Relaxed structures: P63/mmc Nb4AlC3(0001) on Fm-3m Au(111)

12 cells of Nb4AlC3(0001) on 13 of Au(111), with [1-100] along [3-41]; the film is strained by −3.5% and −3.5% in the plane and +2.8% along its normal. The learned potential PET-MAD placed the film on the substrate, for up to three pairs of terminations. DFT then relaxed up to 6 Å on each side of the interface, with the rest of the substrate held and the rest of the film rigid, and the same atoms of each slab alone.

The interface (12 Al, 65 Au, 36 C and 48 Nb atoms), relaxed in r2SCAN+rVV10:
161
Lattice="-2.9074 10.0714 0 -7.2684 -7.5535 0 0 0 35.84" pbc="T T F"
Au -7.267 -5.878 6.838
Au -5.813 -3.36 6.838
Au -7.267 -0.842 6.838
Au -4.359 -0.842 6.838
Au -1.452 -0.842 6.838
Au -8.721 1.676 6.838
Au -5.813 1.676 6.838
Au -2.906 1.676 6.838
Au -7.267 4.194 6.838
Au -4.359 4.194 6.838
Au -1.452 4.194 6.838
Au -5.813 6.711 6.838
Au -2.906 6.711 6.838
Au -5.814 -5.04 9.266
Au -7.268 -2.522 9.266
Au -4.361 -2.522 9.266
Au -8.722 -0.004 9.266
Au -5.814 -0.004 9.266
Au -2.907 -0.004 9.266
Au -7.268 2.514 9.266
Au -4.361 2.514 9.266
Au -1.454 2.514 9.266
Au -5.814 5.032 9.266
Au -2.907 5.032 9.266
Au -4.361 7.549 9.266
Au -2.907 10.067 9.266
Au -7.268 -4.196 11.637
Au -4.361 -4.196 11.637
Au -8.722 -1.679 11.637
Au -5.815 -1.679 11.637
Au -2.907 -1.679 11.637
Au -7.268 0.839 11.637
Au -4.361 0.839 11.637
Au -1.454 0.839 11.637
Au -8.722 3.357 11.637
Au -5.815 3.357 11.637
Au -2.907 3.357 11.637
Au -4.361 5.875 11.637
Au -2.907 8.393 11.637
Au -4.326 -0.893 13.948
Au -7.235 -5.886 14.004
Au -5.852 -3.403 14
Au -1.478 -0.863 13.999
Au -7.261 -0.815 13.95
Au -8.688 1.745 13.964
Au -5.734 1.68 14.015
Au -2.883 1.722 14.001
Au -1.496 4.219 13.971
Au -2.908 6.781 14.022
Au -7.21 4.166 14.062
Au -4.331 4.257 14.082
Au -5.862 6.688 14.07
Au -7.646 -2.363 16.344
Au -5.669 -0.339 16.322
Au -0.197 -0.163 16.404
Au -3.016 0.2 16.37
Au -8.528 0.351 16.352
Au -1.201 2.588 16.394
Au -5.722 -5.664 16.538
Au -3.887 2.884 16.548
Au -5.832 5.027 16.538
Au -4.969 7.747 16.547
Au -4.926 -2.986 16.581
Au -6.625 2.298 16.57
Au -3.053 5.7 16.578
Nb -3.895 -1.701 18.838
Nb -8.304 2.46 18.835
Nb -2.447 4.111 18.832
Nb -7.519 -5.545 18.874
Nb -4.612 -4.664 18.886
Nb -6.771 -2.576 18.885
Nb -1.033 -0.915 18.888
Nb -9.018 -0.528 18.876
Nb -6.124 0.404 18.882
Nb -3.191 1.239 18.878
Nb -5.382 3.318 18.884
Nb -4.642 6.221 18.884
C -8.003 -3.842 20.035
C -7.299 -0.901 20.042
C -4.405 -0.035 20.045
C -1.49 0.777 20.049
C -9.491 1.176 20.038
C -5.829 -5.939 20.081
C -5.093 -2.986 20.083
C -2.227 -2.167 20.092
C -6.593 2.056 20.085
C -3.668 2.896 20.088
C -5.845 4.978 20.109
C -2.942 5.79 20.088
Nb -7.059 -7.206 21.411
Nb -6.328 -4.259 21.41
Nb -3.422 -3.408 21.423
Nb -8.492 -2.168 21.41
Nb -5.602 -1.308 21.407
Nb -2.698 -0.468 21.413
Nb -7.793 0.769 21.409
Nb -4.878 1.618 21.411
Nb -1.95 2.454 21.41
Nb -7.064 3.71 21.421
Nb -4.138 4.55 21.422
Nb -3.417 7.493 21.412
C -7.535 -5.519 22.775
C -4.63 -4.677 22.78
C -6.806 -2.578 22.776
C -3.906 -1.732 22.776
C -1.001 -0.901 22.775
C -8.993 -0.487 22.776
C -6.089 0.363 22.776
C -3.177 1.204 22.775
C -8.27 2.452 22.776
C -5.359 3.297 22.78
C -2.444 4.133 22.775
C -4.631 6.232 22.779
Nb -5.84 -5.936 24.125
Nb -8.021 -3.837 24.125
Nb -5.114 -2.998 24.125
Nb -2.206 -2.159 24.125
Nb -7.294 -0.9 24.125
Nb -4.387 -0.061 24.125
Nb -1.479 0.779 24.125
Nb -9.475 1.198 24.125
Nb -6.567 2.037 24.125
Nb -3.66 2.877 24.125
Nb -5.84 4.975 24.125
Nb -2.933 5.814 24.125
C -7.051 -7.197 25.452
C -6.325 -4.259 25.452
C -3.417 -3.42 25.452
C -8.505 -2.161 25.452
C -5.598 -1.322 25.452
C -2.69 -0.482 25.452
C -7.778 0.776 25.452
C -4.871 1.616 25.452
C -1.963 2.455 25.452
C -7.051 3.714 25.452
C -4.144 4.553 25.452
C -3.417 7.491 25.452
Nb -7.536 -5.519 26.684
Nb -4.629 -4.68 26.684
Nb -6.809 -2.582 26.684
Nb -3.902 -1.743 26.684
Nb -0.995 -0.903 26.684
Nb -8.99 -0.484 26.684
Nb -6.082 0.356 26.684
Nb -3.175 1.195 26.684
Nb -8.263 2.454 26.684
Nb -5.356 3.293 26.684
Nb -2.448 4.132 26.684
Nb -4.629 6.23 26.684
Al -5.835 -5.945 28.944
Al -8.016 -3.847 28.944
Al -5.108 -3.008 28.944
Al -2.201 -2.168 28.944
Al -7.289 -0.909 28.944
Al -4.381 -0.07 28.944
Al -1.474 0.769 28.944
Al -9.469 1.189 28.944
Al -6.562 2.028 28.944
Al -3.655 2.867 28.944
Al -5.835 4.965 28.944
Al -2.928 5.805 28.944

The strained slab of P63/mmc Nb4AlC3(0001) alone (12 Al, 36 C and 48 Nb atoms), relaxed in r2SCAN+rVV10:
96
Lattice="-2.9074 10.0714 0 -7.2684 -7.5535 0 0 0 24" pbc="T T F"
Nb -7.518 -5.521 6.99
Nb -4.61 -4.681 6.99
Nb -6.791 -2.583 6.99
Nb -3.883 -1.744 6.99
Nb -0.976 -0.905 6.99
Nb -8.971 -0.485 6.99
Nb -6.064 0.354 6.99
Nb -3.157 1.194 6.99
Nb -8.244 2.453 6.99
Nb -5.337 3.292 6.99
Nb -2.43 4.131 6.99
Nb -4.61 6.229 6.99
C -5.824 -5.939 8.158
C -8.005 -3.841 8.158
C -5.097 -3.002 8.158
C -2.19 -2.163 8.158
C -7.278 -0.904 8.158
C -4.37 -0.065 8.158
C -1.463 0.775 8.158
C -9.458 1.194 8.158
C -6.551 2.034 8.158
C -3.643 2.873 8.158
C -5.824 4.971 8.158
C -2.917 5.81 8.158
Nb -7.039 -7.198 9.507
Nb -6.312 -4.26 9.507
Nb -3.405 -3.421 9.507
Nb -8.493 -2.162 9.507
Nb -5.585 -1.323 9.507
Nb -2.678 -0.483 9.507
Nb -7.766 0.775 9.507
Nb -4.859 1.615 9.507
Nb -1.951 2.454 9.507
Nb -7.039 3.713 9.507
Nb -4.132 4.552 9.507
Nb -3.405 7.49 9.507
C -7.522 -5.519 10.872
C -4.614 -4.68 10.872
C -6.795 -2.582 10.872
C -3.888 -1.743 10.872
C -0.98 -0.903 10.872
C -8.976 -0.484 10.872
C -6.068 0.356 10.872
C -3.161 1.195 10.872
C -8.249 2.454 10.872
C -5.341 3.293 10.872
C -2.434 4.132 10.872
C -4.614 6.231 10.872
Nb -5.825 -5.938 12.223
Nb -8.006 -3.84 12.223
Nb -5.098 -3.001 12.223
Nb -2.191 -2.161 12.223
Nb -7.279 -0.903 12.223
Nb -4.372 -0.063 12.223
Nb -1.464 0.776 12.223
Nb -9.46 1.196 12.223
Nb -6.552 2.035 12.223
Nb -3.645 2.874 12.223
Nb -5.825 4.972 12.223
Nb -2.918 5.812 12.223
C -7.036 -7.199 13.55
C -6.309 -4.262 13.55
C -3.402 -3.422 13.55
C -8.49 -2.163 13.55
C -5.582 -1.324 13.55
C -2.675 -0.485 13.55
C -7.763 0.774 13.55
C -4.856 1.613 13.55
C -1.948 2.453 13.55
C -7.036 3.711 13.55
C -4.129 4.551 13.55
C -3.402 7.488 13.55
Nb -7.521 -5.522 14.782
Nb -4.614 -4.683 14.782
Nb -6.794 -2.584 14.782
Nb -3.887 -1.745 14.782
Nb -0.98 -0.906 14.782
Nb -8.975 -0.486 14.782
Nb -6.067 0.353 14.782
Nb -3.16 1.192 14.782
Nb -8.248 2.451 14.782
Nb -5.34 3.29 14.782
Nb -2.433 4.13 14.782
Nb -4.614 6.228 14.782
Al -5.82 -5.948 17.042
Al -8 -3.849 17.042
Al -5.093 -3.01 17.042
Al -2.186 -2.171 17.042
Al -7.273 -0.912 17.042
Al -4.366 -0.073 17.042
Al -1.459 0.767 17.042
Al -9.454 1.186 17.042
Al -6.547 2.025 17.042
Al -3.639 2.865 17.042
Al -5.82 4.963 17.042
Al -2.912 5.802 17.042

The interface (12 Al, 65 Au, 36 C and 48 Nb atoms), relaxed in r2SCAN+rVV10:
161
Lattice="-2.9074 10.0714 0 -7.2684 -7.5535 0 0 0 35.84" pbc="T T F"
Au -7.267 -5.878 6.995
Au -5.813 -3.36 6.995
Au -7.267 -0.842 6.995
Au -4.359 -0.842 6.995
Au -1.452 -0.842 6.995
Au -8.721 1.676 6.995
Au -5.813 1.676 6.995
Au -2.906 1.676 6.995
Au -7.267 4.194 6.995
Au -4.359 4.194 6.995
Au -1.452 4.194 6.995
Au -5.813 6.711 6.995
Au -2.906 6.711 6.995
Au -5.814 -5.04 9.422
Au -7.268 -2.522 9.422
Au -4.361 -2.522 9.422
Au -8.722 -0.004 9.422
Au -5.814 -0.004 9.422
Au -2.907 -0.004 9.422
Au -7.268 2.514 9.422
Au -4.361 2.514 9.422
Au -1.454 2.514 9.422
Au -5.814 5.032 9.422
Au -2.907 5.032 9.422
Au -4.361 7.549 9.422
Au -2.907 10.067 9.422
Au -7.268 -4.196 11.793
Au -4.361 -4.196 11.793
Au -8.722 -1.679 11.793
Au -5.815 -1.679 11.793
Au -2.907 -1.679 11.793
Au -7.268 0.839 11.793
Au -4.361 0.839 11.793
Au -1.454 0.839 11.793
Au -8.722 3.357 11.793
Au -5.815 3.357 11.793
Au -2.907 3.357 11.793
Au -4.361 5.875 11.793
Au -2.907 8.393 11.793
Au -5.773 -3.337 14.121
Au -8.759 1.659 14.122
Au -4.331 4.121 14.13
Au -7.26 4.172 14.09
Au -1.475 4.155 14.143
Au -7.276 -5.856 14.19
Au -7.219 -0.872 14.153
Au -4.31 -0.882 14.223
Au -1.432 -0.825 14.221
Au -5.833 1.621 14.194
Au -2.925 1.634 14.214
Au -5.759 6.694 14.191
Au -2.898 6.717 14.151
Au -5.568 -4.75 16.507
Au -7.431 -2.76 16.537
Au -8.489 -0.033 16.537
Au -7.678 2.571 16.51
Au -5.695 4.699 16.48
Au -3.021 5.254 16.565
Au -2.944 0.002 16.707
Au -7.412 -6.85 16.828
Au -3.712 -2.747 16.824
Au -5.745 -0.635 16.762
Au -4.96 2.071 16.839
Au -2.101 2.719 16.762
Au -3.877 7.971 16.759
Al -5.504 -2.578 18.691
Al -9.573 1.592 18.69
Al -3.885 3.531 18.688
Al -6.079 -5.562 18.812
Al -8.34 -3.347 18.796
Al -2.453 -1.633 18.82
Al -7.49 -0.461 18.803
Al -4.579 0.424 18.82
Al -1.732 1.219 18.824
Al -6.721 2.568 18.817
Al -6.176 5.504 18.802
Al -3.133 6.378 18.803
Nb -6.567 -3.775 21.04
Nb -8.01 1.266 21.043
Nb -4.385 5.051 21.039
Nb -7.289 -6.718 21.064
Nb -3.668 -2.924 21.057
Nb -8.743 -1.669 21.053
Nb -5.833 -0.836 21.058
Nb -2.928 0.007 21.067
Nb -5.098 2.112 21.062
Nb -2.208 2.946 21.056
Nb -7.289 4.203 21.053
Nb -3.653 7.988 21.06
C -7.776 -5.032 22.275
C -4.872 -4.189 22.281
C -7.047 -2.095 22.28
C -4.142 -1.251 22.292
C -1.233 -0.413 22.295
C -9.224 0.01 22.283
C -6.315 0.849 22.277
C -3.41 1.688 22.293
C -8.497 2.941 22.284
C -5.591 3.79 22.281
C -2.691 4.627 22.28
C -4.871 6.726 22.274
Nb -6.079 -5.447 23.605
Nb -8.258 -3.352 23.603
Nb -5.353 -2.512 23.608
Nb -2.445 -1.672 23.609
Nb -7.53 -0.411 23.605
Nb -4.625 0.428 23.61
Nb -1.716 1.268 23.61
Nb -9.71 1.685 23.61
Nb -6.803 2.525 23.605
Nb -3.897 3.368 23.608
Nb -6.077 5.465 23.603
Nb -3.173 6.302 23.605
C -7.29 -6.706 24.974
C -6.563 -3.769 24.974
C -3.656 -2.929 24.974
C -8.743 -1.671 24.974
C -5.836 -0.831 24.974
C -2.929 0.008 24.974
C -8.017 1.267 24.974
C -5.109 2.106 24.974
C -2.202 2.946 24.974
C -7.29 4.204 24.974
C -4.382 5.044 24.974
C -3.656 7.981 24.974
Nb -7.774 -5.025 26.306
Nb -4.867 -4.185 26.306
Nb -7.047 -2.087 26.306
Nb -4.14 -1.248 26.306
Nb -1.233 -0.409 26.306
Nb -9.228 0.011 26.306
Nb -6.321 0.85 26.306
Nb -3.413 1.69 26.306
Nb -8.501 2.949 26.306
Nb -5.594 3.788 26.306
Nb -2.686 4.627 26.306
Nb -4.867 6.725 26.306
C -6.08 -5.447 27.717
C -8.26 -3.349 27.717
C -5.353 -2.51 27.717
C -2.445 -1.671 27.717
C -7.533 -0.412 27.717
C -4.626 0.427 27.717
C -1.718 1.267 27.717
C -9.714 1.686 27.717
C -6.806 2.526 27.717
C -3.899 3.365 27.717
C -6.08 5.463 27.717
C -3.172 6.302 27.717
Nb -7.291 -6.704 28.859
Nb -6.564 -3.767 28.859
Nb -3.657 -2.928 28.859
Nb -8.745 -1.669 28.859
Nb -5.838 -0.829 28.859
Nb -2.93 0.01 28.859
Nb -8.018 1.269 28.859
Nb -5.111 2.108 28.859
Nb -2.203 2.947 28.859
Nb -7.291 4.206 28.859
Nb -4.384 5.046 28.859
Nb -3.657 7.983 28.859

The strained slab of P63/mmc Nb4AlC3(0001) alone (12 Al, 36 C and 48 Nb atoms), relaxed in r2SCAN+rVV10:
96
Lattice="-2.9074 10.0714 0 -7.2684 -7.5535 0 0 0 24" pbc="T T F"
Al -6.088 -5.43 6.939
Al -8.268 -3.332 6.939
Al -5.361 -2.492 6.939
Al -2.454 -1.653 6.939
Al -7.542 -0.394 6.939
Al -4.634 0.445 6.94
Al -1.727 1.285 6.939
Al -9.722 1.704 6.94
Al -6.815 2.543 6.939
Al -3.907 3.383 6.939
Al -6.088 5.481 6.939
Al -3.181 6.32 6.939
Nb -7.31 -6.686 9.236
Nb -6.583 -3.748 9.236
Nb -3.675 -2.909 9.236
Nb -8.763 -1.65 9.236
Nb -5.856 -0.811 9.236
Nb -2.949 0.029 9.236
Nb -8.037 1.288 9.236
Nb -5.129 2.127 9.236
Nb -2.222 2.966 9.236
Nb -7.31 4.225 9.236
Nb -4.402 5.064 9.236
Nb -3.675 8.002 9.236
C -7.791 -5.008 10.472
C -4.883 -4.169 10.472
C -7.064 -2.071 10.472
C -4.156 -1.231 10.472
C -1.249 -0.392 10.472
C -9.244 0.028 10.472
C -6.337 0.867 10.472
C -3.429 1.706 10.472
C -8.517 2.965 10.472
C -5.61 3.804 10.472
C -2.703 4.644 10.472
C -4.883 6.742 10.472
Nb -6.09 -5.429 11.798
Nb -8.27 -3.331 11.798
Nb -5.363 -2.492 11.798
Nb -2.455 -1.652 11.798
Nb -7.543 -0.393 11.798
Nb -4.636 0.446 11.798
Nb -1.729 1.285 11.798
Nb -9.724 1.705 11.798
Nb -6.817 2.544 11.798
Nb -3.909 3.383 11.798
Nb -6.09 5.482 11.798
Nb -3.182 6.321 11.798
C -7.303 -6.687 13.158
C -6.576 -3.75 13.158
C -3.669 -2.911 13.158
C -8.757 -1.652 13.158
C -5.849 -0.813 13.158
C -2.942 0.027 13.158
C -8.03 1.286 13.158
C -5.122 2.125 13.158
C -2.215 2.964 13.158
C -7.303 4.223 13.158
C -4.395 5.062 13.158
C -3.669 8 13.158
Nb -7.787 -5.006 14.491
Nb -4.88 -4.167 14.491
Nb -7.06 -2.068 14.491
Nb -4.153 -1.229 14.491
Nb -1.246 -0.39 14.491
Nb -9.241 0.03 14.491
Nb -6.333 0.869 14.491
Nb -3.426 1.708 14.491
Nb -8.514 2.967 14.491
Nb -5.607 3.806 14.491
Nb -2.699 4.646 14.491
Nb -4.88 6.744 14.491
C -6.093 -5.429 15.901
C -8.273 -3.331 15.901
C -5.366 -2.491 15.901
C -2.458 -1.652 15.901
C -7.546 -0.393 15.901
C -4.639 0.446 15.901
C -1.731 1.285 15.901
C -9.727 1.705 15.901
C -6.819 2.544 15.901
C -3.912 3.384 15.901
C -6.093 5.482 15.901
C -3.185 6.321 15.901
Nb -7.304 -6.686 17.044
Nb -6.577 -3.748 17.044
Nb -3.67 -2.909 17.044
Nb -8.758 -1.65 17.044
Nb -5.85 -0.811 17.044
Nb -2.943 0.029 17.044
Nb -8.031 1.288 17.044
Nb -5.124 2.127 17.044
Nb -2.216 2.966 17.044
Nb -7.304 4.225 17.044
Nb -4.397 5.064 17.044
Nb -3.67 8.002 17.044
